Relaxed surfaces of Ac2PtAg (Pmc21)

Miller indices refer to the conventional cell with roughly a = 4.8 Å, b = 6.2 Å, c = 8.0 Å. A slab's termination, or an adsorbate's site, needn't be the most stable one. Unless it was free, the lattice is the bulk crystal's, which may come from another functional.

A (010) slab (8 Ac, 4 Ag and 4 Pt atoms), relaxed in RPBE with the first 8 atoms held:
16
Lattice="4.8969 0 0 0 8.0294 0 0 0 26.6444" pbc="T T F"
Ac 0 4.042 10.922
Ag 2.448 6.294 11.046
Ag 2.448 2.279 12.359
Ac 0 0.028 12.482
Pt 0 2.9 14.162
Ac 2.448 5.089 14.208
Ac 2.448 1.074 15.458
Pt 0 6.915 15.505
Ac 2.448 5.142 7.92
Pt 0 3.104 8.213
Ac 2.448 1.087 9.037
Pt 0 6.824 9.468
Ac 0 3.986 17.082
Ag 2.448 6.198 17.303
Ac 0 7.913 18.474
Ag 2.448 2.187 18.562

A (010) slab (8 Ac, 4 Ag and 4 Pt atoms), relaxed in RPBE with the first 10 atoms held:
16
Lattice="4.8969 0 0 0 8.0294 0 0 0 26.6444" pbc="T T F"
Ac 2.448 5.142 6.67
Pt 0 3.104 6.963
Ac 2.448 1.087 7.787
Pt 0 6.824 8.218
Ac 0 4.042 9.672
Ag 2.448 6.294 9.796
Ag 2.448 2.279 11.109
Ac 0 0.028 11.232
Pt 0 2.9 12.912
Ac 2.448 5.089 12.958
Ac 2.448 1.07 14.241
Pt 0 6.897 14.386
Ac 0 3.979 15.843
Ag 2.448 6.184 16.099
Ag 2.448 2.189 17.338
Ac 0 7.908 17.286

A (010) slab with H added as an adsorbate (16 Ac, 8 Ag, 1 H and 8 Pt atoms), relaxed in RPBE with the first 20 atoms held:
33
Lattice="4.8969 8.0294 0 -4.8969 8.0294 0 0 0 26.6444" pbc="T T F"
Ac -2.448 5.142 6.67
Ac 2.448 5.142 6.67
Pt 0 3.104 6.963
Pt 0 11.133 6.963
Ac -2.448 9.117 7.787
Ac 2.448 9.117 7.787
Pt 0 6.824 8.218
Pt 0 14.854 8.218
Ac 0 4.042 9.672
Ac 0 12.072 9.672
Ag -2.448 6.294 9.796
Ag 2.448 6.294 9.796
Ag -2.448 10.309 11.109
Ag 2.448 10.309 11.109
Ac 0 0.028 11.232
Ac 0 8.057 11.232
Pt 0 2.9 12.912
Pt 0 10.929 12.912
Ac -2.448 5.089 12.958
Ac 2.448 5.089 12.958
Ac -2.448 9.14 14.239
Ac 2.448 9.205 14.294
Pt -0.001 6.92 14.399
Pt 0.001 14.949 14.399
H 2.448 11.696 15.031
Ac -0.101 3.986 15.88
Ac 0.101 12.015 15.88
Ag 2.448 6.191 16.067
Ag -2.448 6.323 16.113
Ac 0.019 7.916 17.311
Ag -2.448 10.247 17.317
Ac -0.019 15.945 17.311
Ag 2.448 10.184 17.566

A (010) slab with H added as an adsorbate (16 Ac, 8 Ag, 1 H and 8 Pt atoms), relaxed in RPBE with the first 20 atoms held:
33
Lattice="4.8969 8.0294 0 -4.8969 8.0294 0 0 0 26.6444" pbc="T T F"
Ag -2.448 10.217 6.833
Ag 2.448 10.217 6.833
Ac 0 7.913 6.92
Ac 0 15.942 6.92
Ag -2.448 6.198 8.091
Ag 2.448 6.198 8.091
Ac 0 3.986 8.312
Ac 0 12.015 8.312
Pt 0 6.915 9.89
Ac -2.448 9.104 9.936
Ac 2.448 9.104 9.936
Pt 0 14.944 9.89
Pt 0 2.9 11.232
Ac -2.448 5.089 11.186
Ac 2.448 5.089 11.186
Pt 0 10.929 11.232
Ac 0 0.028 12.912
Ac 0 8.057 12.912
Ag -2.448 10.309 13.036
Ag 2.448 10.309 13.036
Ag 2.45 6.348 14.315
Ac 0 4.075 14.385
Ag -2.447 6.388 14.405
Ac -0.001 12.104 14.385
Pt 0.061 6.85 15.869
Pt -0.055 14.877 15.872
Ac 2.445 9.172 16.32
Ac -2.452 9.092 16.59
Pt -0.006 3.174 17.128
Pt 0 11.204 17.128
Ac 2.447 5.207 17.414
Ac -2.453 5.289 17.512
H -2.448 7.506 18.45

A (010) slab with H added as an adsorbate (16 Ac, 8 Ag, 1 H and 8 Pt atoms), relaxed in RPBE with the first 20 atoms held:
33
Lattice="4.8969 8.0294 0 -4.8969 8.0294 0 0 0 26.6444" pbc="T T F"
Ag -2.448 10.217 6.833
Ag 2.448 10.217 6.833
Ac 0 7.913 6.92
Ac 0 15.942 6.92
Ag -2.448 6.198 8.091
Ag 2.448 6.198 8.091
Ac 0 3.986 8.312
Ac 0 12.015 8.312
Pt 0 6.915 9.89
Ac -2.448 9.104 9.936
Ac 2.448 9.104 9.936
Pt 0 14.944 9.89
Pt 0 2.9 11.232
Ac -2.448 5.089 11.186
Ac 2.448 5.089 11.186
Pt 0 10.929 11.232
Ac 0 0.028 12.912
Ac 0 8.057 12.912
Ag -2.448 10.309 13.036
Ag 2.448 10.309 13.036
Ac -0.009 4.104 14.384
Ag -2.414 6.383 14.398
Ag 2.402 6.383 14.403
Ac -0.011 12.135 14.368
Pt 0.007 14.899 15.926
Pt 0.103 6.921 16.131
Ac 2.456 9.173 16.347
Ac -2.488 9.188 16.374
Pt -0.038 3.172 17.106
Pt -0.046 11.191 17.098
Ac -2.516 5.183 17.45
Ac 2.44 5.215 17.454
H -0.841 7.29 17.508

A (010) slab with CO added as an adsorbate (16 Ac, 8 Ag, 1 C, 1 O and 8 Pt atoms), relaxed in RPBE with the first 20 atoms held:
34
Lattice="4.8969 8.0294 0 -4.8969 8.0294 0 0 0 26.6444" pbc="T T F"
Ac -2.448 5.142 6.67
Ac 2.448 5.142 6.67
Pt 0 3.104 6.963
Pt 0 11.133 6.963
Ac -2.448 9.117 7.787
Ac 2.448 9.117 7.787
Pt 0 6.824 8.218
Pt 0 14.854 8.218
Ac 0 4.042 9.672
Ac 0 12.072 9.672
Ag -2.448 6.294 9.796
Ag 2.448 6.294 9.796
Ag -2.448 10.309 11.109
Ag 2.448 10.309 11.109
Ac 0 0.028 11.232
Ac 0 8.057 11.232
Pt 0 2.9 12.912
Pt 0 10.929 12.912
Ac -2.448 5.089 12.958
Ac 2.448 5.089 12.958
Ac -2.449 9.11 14.267
Ac 2.446 9.076 14.258
Pt -0.016 14.896 14.314
Pt 0.01 6.868 14.375
Ac -0.012 3.985 15.807
Ac 0.018 12.026 15.838
Ag -2.447 6.236 16.024
Ag 2.44 6.228 16.093
Ag -2.449 10.312 17.316
Ac -4.795 7.866 17.449
Ag 2.44 10.194 17.367
Ac -0.089 7.882 17.468
C -2.629 6.984 18.475
O -1.625 6.781 19.182

A (010) slab with CO added as an adsorbate (16 Ac, 8 Ag, 1 C, 1 O and 8 Pt atoms), relaxed in RPBE with the first 20 atoms held:
34
Lattice="4.8969 8.0294 0 -4.8969 8.0294 0 0 0 26.6444" pbc="T T F"
Ag -2.448 10.217 6.833
Ag 2.448 10.217 6.833
Ac 0 7.913 6.92
Ac 0 15.942 6.92
Ag -2.448 6.198 8.091
Ag 2.448 6.198 8.091
Ac 0 3.986 8.312
Ac 0 12.015 8.312
Pt 0 6.915 9.89
Ac -2.448 9.104 9.936
Ac 2.448 9.104 9.936
Pt 0 14.944 9.89
Pt 0 2.9 11.232
Ac -2.448 5.089 11.186
Ac 2.448 5.089 11.186
Pt 0 10.929 11.232
Ac 0 0.028 12.912
Ac 0 8.057 12.912
Ag -2.448 10.309 13.036
Ag 2.448 10.309 13.036
Ac -0.015 4.098 14.398
Ag 2.478 6.347 14.368
Ag -2.401 6.406 14.423
Ac 0.019 12.124 14.361
Pt 0.026 14.904 15.949
Pt 0.2 6.826 16.022
Ac -2.634 9.216 16.437
Ac 2.425 9.167 16.443
Pt -0.066 3.198 17.148
Pt -0.02 11.17 17.092
Ac -2.523 5.245 17.507
Ac 2.548 5.17 17.468
C -0.398 7.619 17.696
O -1.422 7.523 18.438
